Relaxed crystal structures

Ca2SbH (P4/nmm), relaxed in r2SCAN+rVV10:
{"group": "P4/nmm", "origin": 2, "cell": {"a": 4.573, "c": 8.614}, "sites": [["Ca", "2a", 0.75, 0.25, 0], ["Ca", "2c", 0.25, 0.25, 0.3506], ["Sb", "2c", 0.25, 0.25, 0.7219], ["H", "2c", 0.25, 0.25, 0.0858]]}
